Relaxed surfaces of AcPtSn2In (P4mm)

Miller indices refer to the conventional cell with roughly a = 4.8 Å, c = 11.2 Å. A slab's termination, or an adsorbate's site, needn't be the most stable one. Unless it was free, the lattice is the bulk crystal's, which may come from another functional.

A (112) slab (6 Ac, 6 In, 6 Pt and 12 Sn atoms), relaxed in RPBE with the first 10 atoms held:
30
Lattice="6.9546 0 0 0 13.3528 0 0 0 23.1311" pbc="T T F"
Sn 3.477 5.411 10.868
Sn 3.477 12.099 10.875
Ac 0 6.138 11.312
Ac 0 12.839 11.327
Sn 1.739 2.893 11.369
Sn 5.216 2.893 11.369
In 1.739 9.541 11.351
In 5.216 9.541 11.351
Pt 3.477 7.643 12.23
Pt 3.477 1.02 12.263
Sn 0 7.053 7.712
Sn 0 0.363 7.764
Sn 1.769 4.569 8.275
Sn 5.185 4.569 8.275
In 1.804 11.217 8.271
In 5.151 11.217 8.271
Ac 3.477 1.248 8.65
Ac 3.477 7.903 8.643
Pt 0 9.246 9.204
Pt 0 2.648 9.265
Sn 0 3.32 14.006
Ac 3.477 4.413 14.068
Sn 0 10.014 14.108
Ac 3.477 11.184 14.087
Pt 0 5.888 14.332
Pt 0 12.619 14.321
In 1.911 7.77 14.549
In 5.044 7.77 14.549
Sn 1.945 1.066 14.607
Sn 5.01 1.066 14.607

A (112) slab (6 Ac, 6 In, 6 Pt and 12 Sn atoms), relaxed in RPBE with the first 18 atoms held:
30
Lattice="6.9546 0 0 0 13.3528 0 0 0 23.1311" pbc="T T F"
Sn 0 0.363 6.514
Sn 0 7.053 6.462
Sn 1.769 4.569 7.025
Sn 5.185 4.569 7.025
In 1.804 11.217 7.021
In 5.151 11.217 7.021
Ac 3.477 1.248 7.4
Ac 3.477 7.903 7.393
Pt 0 2.648 8.015
Pt 0 9.246 7.954
Sn 3.477 5.411 9.618
Sn 3.477 12.099 9.625
Sn 1.739 2.893 10.119
Sn 5.216 2.893 10.119
Ac 0 6.138 10.062
In 1.739 9.541 10.101
In 5.216 9.541 10.101
Ac 0 12.839 10.077
Pt 3.477 7.671 10.854
Pt 3.477 1.055 10.958
Sn 0 3.322 12.767
Ac 3.477 4.402 12.813
Ac 3.477 11.175 12.832
Sn 0 9.999 12.874
Pt 0 5.892 13.069
Pt 0 12.607 13.062
In 1.932 7.757 13.229
In 5.023 7.757 13.229
Sn 1.948 1.056 13.318
Sn 5.007 1.056 13.318

A (112) slab with C added as an adsorbate (6 Ac, 1 C, 6 In, 6 Pt and 12 Sn atoms), relaxed in RPBE with the first 18 atoms held:
31
Lattice="6.9546 0 0 0 13.3528 0 0 0 23.1311" pbc="T T F"
Sn 1.945 1.066 7.274
Sn 5.01 1.066 7.274
In 1.911 7.77 7.332
In 5.044 7.77 7.332
Pt 0 5.888 7.549
Pt 0 12.619 7.56
Ac 3.477 4.413 7.813
Sn 0 10.014 7.773
Ac 3.477 11.184 7.794
Sn 0 3.32 7.875
Pt 3.477 1.02 9.618
Pt 3.477 7.643 9.651
Sn 1.739 2.893 10.512
Sn 5.216 2.893 10.512
In 1.739 9.541 10.53
In 5.216 9.541 10.53
Ac 0 6.138 10.569
Ac 0 12.839 10.554
Sn 3.582 12.044 10.995
Sn 3.462 5.417 11.093
Pt 6.932 2.962 12.6
Pt 6.85 9.115 12.637
C 1.11 13.005 13.145
Ac 3.045 1.213 13.249
Ac 3.516 7.889 13.279
In 1.794 10.944 13.555
Sn 1.779 4.676 13.692
Sn 5.124 4.672 13.671
In 5.094 11.144 13.691
Sn 6.419 0.655 14.038
Sn 0 7.054 14.272

A (112) slab with C added as an adsorbate (6 Ac, 1 C, 6 In, 6 Pt and 12 Sn atoms), relaxed in RPBE with the first 18 atoms held:
31
Lattice="6.9546 0 0 0 13.3528 0 0 0 23.1311" pbc="T T F"
Sn 1.945 1.066 7.274
Sn 5.01 1.066 7.274
In 1.911 7.77 7.332
In 5.044 7.77 7.332
Pt 0 5.888 7.549
Pt 0 12.619 7.56
Ac 3.477 4.413 7.813
Sn 0 10.014 7.773
Ac 3.477 11.184 7.794
Sn 0 3.32 7.875
Pt 3.477 1.02 9.618
Pt 3.477 7.643 9.651
Sn 1.739 2.893 10.512
Sn 5.216 2.893 10.512
In 1.739 9.541 10.53
In 5.216 9.541 10.53
Ac 0 6.138 10.569
Ac 0 12.839 10.554
Sn 3.472 12.082 11.002
Sn 3.532 5.422 11.143
Pt 6.897 2.379 12.557
Pt 0.048 9.637 12.686
Ac 3.562 1.281 13.207
C 0.38 6.026 13.338
Ac 2.421 7.654 13.472
Sn 1.72 4.237 13.617
Sn 5.465 4.613 13.647
In 5.034 11.303 13.686
In 1.916 11.383 13.713
Sn 5.963 7.669 14.17
Sn 6.939 0.316 14.285

A (112) slab with C added as an adsorbate (6 Ac, 1 C, 6 In, 6 Pt and 12 Sn atoms), relaxed in RPBE with the first 18 atoms held:
31
Lattice="6.9546 0 0 0 13.3528 0 0 0 23.1311" pbc="T T F"
Sn 1.945 1.066 7.274
Sn 5.01 1.066 7.274
In 1.911 7.77 7.332
In 5.044 7.77 7.332
Pt 0 5.888 7.549
Pt 0 12.619 7.56
Ac 3.477 4.413 7.813
Sn 0 10.014 7.773
Ac 3.477 11.184 7.794
Sn 0 3.32 7.875
Pt 3.477 1.02 9.618
Pt 3.477 7.643 9.651
Sn 1.739 2.893 10.512
Sn 5.216 2.893 10.512
In 1.739 9.541 10.53
In 5.216 9.541 10.53
Ac 0 6.138 10.569
Ac 0 12.839 10.554
Sn 3.545 5.377 11.037
Sn 3.463 12.062 10.998
Pt 6.855 2.55 12.612
Pt 0.009 9.576 12.666
Ac 3.466 1.23 13.215
C 1.241 6.331 13.231
Ac 3.138 7.953 13.282
Sn 1.799 4.273 13.591
Sn 5.072 4.52 13.565
In 5.054 11.301 13.665
In 1.836 11.35 13.72
Sn 6.546 7.353 14.145
Sn 6.901 0.359 14.207

A (112) slab (6 Ac, 6 In, 6 Pt and 12 Sn atoms), relaxed in RPBE with the first 18 atoms held:
30
Lattice="6.9546 0 0 0 13.3528 0 0 0 23.1311" pbc="T T F"
Sn 1.945 1.066 7.274
Sn 5.01 1.066 7.274
In 1.911 7.77 7.332
In 5.044 7.77 7.332
Pt 0 5.888 7.549
Pt 0 12.619 7.56
Ac 3.477 4.413 7.813
Sn 0 10.014 7.773
Ac 3.477 11.184 7.794
Sn 0 3.32 7.875
Pt 3.477 1.02 9.618
Pt 3.477 7.643 9.651
Sn 1.739 2.893 10.512
Sn 5.216 2.893 10.512
In 1.739 9.541 10.53
In 5.216 9.541 10.53
Ac 0 6.138 10.569
Ac 0 12.839 10.554
Sn 3.477 12.077 11.02
Sn 3.478 5.411 11.108
Pt 0 2.64 12.623
Pt -0.001 9.257 12.676
Ac 3.478 1.257 13.217
Ac 3.481 7.929 13.272
Sn 1.757 4.557 13.64
Sn 5.199 4.558 13.641
In 1.808 11.218 13.624
In 5.149 11.22 13.625
Sn 0.002 0.357 14.118
Sn 0.003 7.06 14.171

A (112) slab with CH3 added as an adsorbate (6 Ac, 1 C, 3 H, 6 In, 6 Pt and 12 Sn atoms), relaxed in RPBE with the first 18 atoms held:
34
Lattice="6.9546 0 0 0 13.3528 0 0 0 23.1311" pbc="T T F"
Sn 1.945 1.066 7.274
Sn 5.01 1.066 7.274
In 1.911 7.77 7.332
In 5.044 7.77 7.332
Pt 0 5.888 7.549
Pt 0 12.619 7.56
Ac 3.477 4.413 7.813
Sn 0 10.014 7.773
Ac 3.477 11.184 7.794
Sn 0 3.32 7.875
Pt 3.477 1.02 9.618
Pt 3.477 7.643 9.651
Sn 1.739 2.893 10.512
Sn 5.216 2.893 10.512
In 1.739 9.541 10.53
In 5.216 9.541 10.53
Ac 0 6.138 10.569
Ac 0 12.839 10.554
Sn 3.477 12.055 11.008
Sn 3.477 5.411 11.102
Pt 0 2.659 12.628
Pt 0 9.218 12.669
Ac 3.477 1.301 13.139
Ac 3.477 7.901 13.27
Sn 1.767 4.545 13.634
Sn 5.187 4.545 13.634
In 1.841 11.154 13.62
In 5.113 11.154 13.62
Sn 0 0.317 14.051
Sn 0 7.038 14.189
C 0 0.565 16.279
H 0.893 1.127 16.581
H 6.061 1.127 16.581
H 0 12.931 16.759
